Relaxed structures: P-3m1 Sm2O2S(0001) on Amm2 BaTiO3(100)

6 cells of Sm2O2S(0001) on 5 of BaTiO3(100), with [11-20] along [011]; the film is strained by +3.1% and −0.8% in the plane and −0.7% along its normal. The learned potential PET-MAD placed the film on the substrate, for up to three pairs of terminations. DFT then relaxed up to 6 Å on each side of the interface, with the rest of the substrate held and the rest of the film rigid, and the same atoms of each slab alone.

The interface (25 Ba, 111 O, 18 S, 36 Sm and 25 Ti atoms), relaxed in r2SCAN+rVV10:
215
Lattice="4.0134 0 0 0.0528 20.0669 0 0 0 51.2" pbc="T T F"
O 2.067 2.065 6.703
O 2.078 6.078 6.703
O 2.089 10.092 6.703
O 2.099 14.105 6.703
O 2.11 18.118 6.703
Ba 0.015 4.011 6.75
Ba 0.026 8.024 6.75
Ba 0.036 12.038 6.75
Ba 0.047 16.051 6.75
Ba 0.057 20.064 6.75
O 2.048 0.068 8.61
O 0.071 2.046 8.61
Ti 1.984 1.973 8.595
O 2.058 4.082 8.61
Ti 1.995 5.987 8.595
O 0.082 6.06 8.61
O 2.069 8.095 8.61
Ti 2.005 10 8.595
O 0.092 10.073 8.61
O 2.079 12.108 8.61
Ti 2.016 14.013 8.595
O 0.103 14.087 8.61
O 2.09 16.122 8.61
Ti 2.026 18.027 8.595
O 0.113 18.1 8.61
Ba 0.006 0.003 10.646
O 2.067 2.062 10.638
Ba 0.017 4.017 10.646
O 2.077 6.075 10.638
Ba 0.027 8.03 10.646
O 2.088 10.089 10.638
Ba 0.038 12.043 10.646
O 2.098 14.102 10.638
Ba 0.048 16.057 10.646
O 2.109 18.116 10.638
O 2.055 0.081 12.608
Ti 1.97 1.965 12.608
O 0.087 2.055 12.608
O 2.066 4.095 12.608
Ti 1.981 5.979 12.608
O 0.097 6.069 12.608
O 2.077 8.108 12.608
Ti 1.992 9.992 12.608
O 0.108 10.082 12.608
O 2.087 12.122 12.608
Ti 2.002 14.005 12.608
O 0.119 14.095 12.608
O 2.098 16.135 12.608
Ti 2.013 18.019 12.608
O 0.129 18.109 12.608
Ba 0.005 0.005 14.594
O 2.067 2.062 14.594
Ba 0.016 4.019 14.594
O 2.078 6.075 14.594
Ba 0.026 8.032 14.594
O 2.088 10.088 14.594
Ba 0.037 12.045 14.594
O 2.099 14.102 14.594
Ba 0.048 16.059 14.594
O 2.109 18.115 14.594
O 2.055 0.081 16.58
Ti 1.97 1.965 16.58
O 0.087 2.055 16.58
O 2.066 4.095 16.58
Ti 1.981 5.979 16.58
O 0.097 6.069 16.58
O 2.077 8.108 16.58
Ti 1.992 9.992 16.58
O 0.108 10.082 16.58
O 2.087 12.122 16.58
Ti 2.002 14.005 16.58
O 0.119 14.095 16.58
O 2.098 16.135 16.58
Ti 2.013 18.019 16.58
O 0.129 18.109 16.58
Ba 0.005 0.005 18.565
O 2.067 2.062 18.565
Ba 0.016 4.019 18.565
O 2.078 6.075 18.565
Ba 0.026 8.032 18.565
O 2.088 10.088 18.565
Ba 0.037 12.045 18.565
O 2.099 14.102 18.565
Ba 0.048 16.059 18.565
O 2.109 18.115 18.565
O 0.118 6.08 20.538
Ti 1.98 10.044 20.528
O 2.099 12.091 20.523
Ti 1.989 13.966 20.539
O 0.12 14.053 20.523
O 2.088 16.129 20.525
Ti 2.002 18.005 20.537
O 0.127 18.11 20.528
O 2.063 0.101 20.566
Ti 1.958 1.964 20.576
O 0.11 2.053 20.591
O 2.077 4.083 20.59
Ti 1.97 5.962 20.567
O 2.083 8.174 20.591
O 0.124 10.135 20.57
Ba 4.051 16.027 22.432
O 2.113 6.044 22.478
Ba 4.026 8.183 22.531
O 2.089 13.991 22.473
O 2.094 18.134 22.487
O 2.106 2.046 22.612
Ba 0.018 4.031 22.64
Ba 4.043 12.089 22.628
Ba 4.06 19.985 22.557
O 2.099 10.19 22.657
O 0.127 6.232 24.169
O 2.108 16.044 24.181
Ti 1.9 6.345 24.386
Ti 1.959 1.64 24.54
O 0.146 2.017 24.507
Ti 1.949 14.124 24.499
Ti 1.966 17.858 24.497
Ti 2.008 10.149 24.625
O 0.105 14.262 24.553
O 0.117 17.79 24.594
O 2.129 8.212 24.693
O 0.168 10.12 24.727
O 2.124 19.885 24.669
O 2.115 12.219 24.794
O 2.162 5.025 25.573
O 2.16 2.299 26.216
O 2.095 14.544 26.314
O 2.111 17.427 26.372
Sm 4.038 16.108 26.473
O 2.186 10.247 26.582
O 0.172 0.312 26.938
O 0.274 7.01 26.974
Sm 0.185 9.161 27.075
Sm 0.15 2.447 27.151
Sm 2.254 12.502 27.265
Sm 2.227 19.51 27.351
Sm 2.284 6.044 27.537
S 0.259 11.534 28.904
S 0.255 4.711 29.115
S 2.358 14.766 29.116
S 0.244 18.101 29.063
S 2.22 1.544 29.218
S 2.253 8.296 29.169
Sm 2.29 17.065 30.933
Sm 0.233 0.332 30.976
Sm 2.256 3.665 31.013
Sm 0.257 7.046 30.994
Sm 2.275 10.412 31.022
Sm 0.291 13.801 30.953
O 0.248 2.607 31.576
O 2.264 5.952 31.576
O 0.266 9.296 31.576
O 2.281 12.64 31.576
O 0.284 15.985 31.576
O 2.299 19.329 31.576
O 0.24 0.35 33.293
O 2.255 3.694 33.293
O 0.257 7.039 33.293
O 2.273 10.383 33.293
O 0.275 13.728 33.293
O 2.291 17.072 33.293
Sm 0.247 2.59 33.889
Sm 2.263 5.935 33.889
Sm 0.265 9.279 33.889
Sm 2.28 12.624 33.889
Sm 0.282 15.968 33.889
Sm 2.298 19.313 33.889
S 2.25 1.478 35.77
S 0.252 4.823 35.77
S 2.268 8.167 35.77
S 0.27 11.512 35.77
S 2.285 14.856 35.77
S 0.287 18.201 35.77
Sm 0.242 0.366 37.651
Sm 2.257 3.71 37.651
Sm 0.259 7.055 37.651
Sm 2.275 10.399 37.651
Sm 0.277 13.744 37.651
Sm 2.292 17.088 37.651
O 0.248 2.607 38.248
O 2.264 5.952 38.248
O 0.266 9.296 38.248
O 2.281 12.64 38.248
O 0.284 15.985 38.248
O 2.299 19.329 38.248
O 0.24 0.35 39.965
O 2.255 3.694 39.965
O 0.257 7.039 39.965
O 2.273 10.383 39.965
O 0.275 13.728 39.965
O 2.291 17.072 39.965
Sm 0.246 2.591 40.494
Sm 2.262 5.936 40.494
Sm 0.264 9.28 40.494
Sm 2.279 12.625 40.494
Sm 0.281 15.969 40.494
Sm 2.297 19.314 40.494
S 2.245 1.464 42.327
S 0.247 4.809 42.327
S 2.263 8.153 42.327
S 0.265 11.498 42.327
S 2.28 14.842 42.327
S 0.282 18.187 42.327
Sm 0.239 0.35 44.163
Sm 2.255 3.694 44.163
Sm 0.257 7.039 44.163
Sm 2.272 10.383 44.163
Sm 0.275 13.728 44.163
Sm 2.29 17.072 44.163
O 0.244 2.565 44.706
O 2.259 5.909 44.706
O 0.262 9.254 44.706
O 2.277 12.598 44.706
O 0.279 15.943 44.706
O 2.295 19.287 44.706

The strained slab of P-3m1 Sm2O2S(0001) alone (36 O, 18 S and 36 Sm atoms), relaxed in r2SCAN+rVV10:
90
Lattice="4.0134 0 0 0.0528 20.0669 0 0 0 32" pbc="T T F"
O 0.342 0.455 6.896
O 2.358 3.798 6.896
O 0.359 7.143 6.897
O 2.374 10.488 6.897
O 0.376 13.833 6.896
O 2.394 17.178 6.896
Sm 0.348 2.681 7.468
Sm 2.364 6.026 7.468
Sm 0.366 9.372 7.469
Sm 2.381 12.716 7.469
Sm 0.382 16.061 7.469
Sm 2.399 19.404 7.469
S 2.351 1.574 9.346
S 0.353 4.919 9.345
S 2.368 8.264 9.345
S 0.37 11.608 9.345
S 2.386 14.953 9.345
S 0.388 18.297 9.345
Sm 0.34 0.46 11.216
Sm 2.356 3.804 11.216
Sm 0.358 7.149 11.216
Sm 2.374 10.493 11.216
Sm 0.376 13.838 11.216
Sm 2.392 17.183 11.216
O 0.348 2.709 11.807
O 2.364 6.053 11.807
O 0.366 9.398 11.807
O 2.382 12.742 11.807
O 0.384 16.087 11.807
O 2.399 19.431 11.807
O 0.34 0.452 13.524
O 2.355 3.796 13.524
O 0.357 7.14 13.524
O 2.373 10.485 13.524
O 0.375 13.829 13.524
O 2.391 17.174 13.524
Sm 0.347 2.692 14.12
Sm 2.363 6.037 14.12
Sm 0.365 9.381 14.12
Sm 2.381 12.726 14.12
Sm 0.383 16.07 14.12
Sm 2.398 19.415 14.12
S 2.35 1.58 16.001
S 0.352 4.925 16.001
S 2.368 8.269 16.001
S 0.37 11.614 16.001
S 2.385 14.958 16.001
S 0.387 18.302 16.001
Sm 0.342 0.468 17.882
Sm 2.357 3.812 17.882
Sm 0.359 7.157 17.882
Sm 2.375 10.501 17.882
Sm 0.377 13.846 17.882
Sm 2.392 17.19 17.882
O 0.348 2.709 18.479
O 2.364 6.053 18.479
O 0.366 9.398 18.479
O 2.382 12.742 18.479
O 0.384 16.087 18.479
O 2.399 19.431 18.479
O 0.34 0.452 20.195
O 2.355 3.796 20.195
O 0.357 7.14 20.195
O 2.373 10.485 20.195
O 0.375 13.829 20.195
O 2.391 17.174 20.195
Sm 0.346 2.693 20.725
Sm 2.362 6.037 20.725
Sm 0.364 9.382 20.725
Sm 2.379 12.726 20.725
Sm 0.382 16.071 20.725
Sm 2.397 19.416 20.725
S 2.345 1.566 22.558
S 0.347 4.911 22.558
S 2.363 8.255 22.558
S 0.365 11.6 22.558
S 2.381 14.944 22.558
S 0.383 18.289 22.558
Sm 0.339 0.452 24.394
Sm 2.355 3.796 24.394
Sm 0.357 7.141 24.394
Sm 2.373 10.485 24.394
Sm 0.375 13.83 24.394
Sm 2.39 17.174 24.394
O 0.344 2.667 24.936
O 2.36 6.011 24.936
O 0.362 9.356 24.936
O 2.377 12.7 24.936
O 0.379 16.045 24.936
O 2.395 19.389 24.936

The interface (25 Ba, 111 O, 18 S, 36 Sm and 25 Ti atoms), relaxed in r2SCAN+rVV10:
215
Lattice="4.0134 0 0 0.0528 20.0669 0 0 0 51.84" pbc="T T F"
O 2.101 0.146 6.649
O 0.157 2.098 6.648
O 2.112 4.159 6.649
O 0.167 6.111 6.648
O 2.122 8.173 6.649
O 0.178 10.124 6.648
O 2.133 12.186 6.649
O 0.189 14.138 6.648
O 2.143 16.2 6.649
O 0.199 18.151 6.648
Ti 1.956 1.95 6.768
Ti 1.967 5.963 6.768
Ti 1.977 9.977 6.768
Ti 1.988 13.99 6.768
Ti 1.998 18.004 6.768
Ba 0.008 0.006 8.566
O 2.075 2.068 8.647
Ba 0.019 4.019 8.566
O 2.085 6.081 8.647
Ba 0.029 8.033 8.566
O 2.096 10.095 8.647
Ba 0.04 12.046 8.566
O 2.106 14.108 8.647
Ba 0.051 16.06 8.566
O 2.117 18.122 8.647
O 2.066 0.1 10.634
Ti 1.951 1.947 10.65
O 0.108 2.064 10.634
O 2.077 4.114 10.634
Ti 1.962 5.961 10.65
O 0.118 6.078 10.634
O 2.088 8.127 10.634
Ti 1.972 9.974 10.65
O 0.129 10.091 10.634
O 2.098 12.14 10.634
Ti 1.983 13.988 10.65
O 0.14 14.105 10.634
O 2.109 16.154 10.634
Ti 1.994 18.001 10.65
O 0.15 18.118 10.634
Ba 0.005 0.005 12.615
O 2.067 2.062 12.615
Ba 0.016 4.019 12.615
O 2.078 6.075 12.615
Ba 0.026 8.032 12.615
O 2.088 10.088 12.615
Ba 0.037 12.045 12.615
O 2.099 14.102 12.615
Ba 0.048 16.059 12.615
O 2.109 18.115 12.615
O 2.055 0.081 14.601
Ti 1.97 1.965 14.601
O 0.087 2.055 14.601
O 2.066 4.095 14.601
Ti 1.981 5.979 14.601
O 0.097 6.069 14.601
O 2.077 8.108 14.601
Ti 1.992 9.992 14.601
O 0.108 10.082 14.601
O 2.087 12.122 14.601
Ti 2.002 14.005 14.601
O 0.119 14.095 14.601
O 2.098 16.135 14.601
Ti 2.013 18.019 14.601
O 0.129 18.109 14.601
Ba 0.005 0.005 16.587
O 2.067 2.062 16.587
Ba 0.016 4.019 16.587
O 2.078 6.075 16.587
Ba 0.026 8.032 16.587
O 2.088 10.088 16.587
Ba 0.037 12.045 16.587
O 2.099 14.102 16.587
Ba 0.048 16.059 16.587
O 2.109 18.115 16.587
O 2.055 0.081 18.572
Ti 1.97 1.965 18.572
O 0.087 2.055 18.572
O 2.066 4.095 18.572
Ti 1.981 5.979 18.572
O 0.097 6.069 18.572
O 2.077 8.108 18.572
Ti 1.992 9.992 18.572
O 0.108 10.082 18.572
O 2.087 12.122 18.572
Ti 2.002 14.005 18.572
O 0.119 14.095 18.572
O 2.098 16.135 18.572
Ti 2.013 18.019 18.572
O 0.129 18.109 18.572
O 2.063 2.109 20.531
Ba 0.032 8.123 20.545
O 2.088 10.06 20.516
Ba 0.043 12.065 20.543
O 2.108 18.101 20.536
Ba 0.022 3.954 20.566
O 2.073 6.059 20.597
O 2.104 14.088 20.568
Ba 0.049 16.066 20.552
Ba 0.058 20.065 20.551
Ti 2.003 6.066 22.426
O 2.041 0.084 22.549
O 0.097 10.081 22.534
Ti 1.991 1.978 22.636
O 0.066 2.079 22.567
O 2.091 8.02 22.566
Ti 2.02 10.071 22.61
O 2.099 12.07 22.562
Ti 2.01 14.028 22.622
O 0.131 14.066 22.61
O 2.097 16.073 22.626
Ti 2.018 18.029 22.613
O 0.114 18.076 22.556
O 2.078 4.183 22.668
O 0.107 6.074 22.666
O 2.062 10.055 24.435
O 2.091 18.158 24.447
Ba 0.05 0.035 24.477
O 2.059 2.053 24.469
Ba 3.944 4.085 24.533
Ba 0.107 8.054 24.488
Ba 4.034 12.022 24.517
O 2.152 14.006 24.535
Ba 4.029 16.017 24.511
O 2.2 6.252 25.201
O 2.619 4.058 27.219
O 0.372 7.841 27.161
O 2.641 11.212 27.219
O 0.464 14.527 27.228
O 0.49 0.826 27.28
Sm 2.386 6.5 27.377
O 2.632 17.679 27.428
Sm 2.49 13.402 27.778
Sm 0.52 9.977 27.922
Sm 0.592 3.124 27.963
Sm 2.558 19.902 27.974
Sm 0.59 16.658 28.075
S 0.552 5.441 29.649
S 2.538 8.858 29.706
S 0.556 12.239 29.716
S 2.553 2.06 29.793
S 2.571 15.497 29.806
S 0.576 18.864 29.834
Sm 2.547 4.385 31.589
Sm 0.545 7.701 31.584
Sm 2.56 11.046 31.607
Sm 0.564 14.379 31.641
Sm 0.532 1.026 31.656
Sm 2.58 17.739 31.657
O 0.537 3.269 32.214
O 2.553 6.613 32.214
O 0.555 9.958 32.214
O 2.57 13.302 32.214
O 0.573 16.647 32.214
O 2.588 19.991 32.214
O 0.529 1.012 33.931
O 2.544 4.356 33.931
O 0.546 7.701 33.931
O 2.562 11.045 33.931
O 0.564 14.39 33.931
O 2.579 17.734 33.931
Sm 0.536 3.252 34.527
Sm 2.552 6.597 34.527
Sm 0.554 9.941 34.527
Sm 2.569 13.286 34.527
Sm 0.571 16.63 34.527
Sm 2.587 19.975 34.527
S 2.539 2.14 36.408
S 0.541 5.485 36.408
S 2.556 8.829 36.408
S 0.559 12.174 36.408
S 2.574 15.518 36.408
S 0.576 18.863 36.408
Sm 0.53 1.028 38.289
Sm 2.546 4.372 38.289
Sm 0.548 7.717 38.289
Sm 2.564 11.061 38.289
Sm 0.566 14.406 38.289
Sm 2.581 17.75 38.289
O 0.537 3.269 38.886
O 2.553 6.613 38.886
O 0.555 9.958 38.886
O 2.57 13.302 38.886
O 0.573 16.647 38.886
O 2.588 19.991 38.886
O 0.529 1.012 40.603
O 2.544 4.356 40.603
O 0.546 7.701 40.603
O 2.562 11.045 40.603
O 0.564 14.39 40.603
O 2.579 17.734 40.603
Sm 0.535 3.253 41.132
Sm 2.551 6.598 41.132
Sm 0.553 9.942 41.132
Sm 2.568 13.287 41.132
Sm 0.57 16.631 41.132
Sm 2.586 19.976 41.132
S 2.534 2.126 42.965
S 0.536 5.471 42.965
S 2.552 8.815 42.965
S 0.554 12.16 42.965
S 2.569 15.504 42.965
S 0.572 18.849 42.965
Sm 0.528 1.012 44.801
Sm 2.544 4.356 44.801
Sm 0.546 7.701 44.801
Sm 2.561 11.045 44.801
Sm 0.563 14.39 44.801
Sm 2.579 17.734 44.801
O 0.533 3.227 45.343
O 2.548 6.571 45.343
O 0.55 9.916 45.343
O 2.566 13.26 45.343
O 0.568 16.605 45.343
O 2.584 19.949 45.343
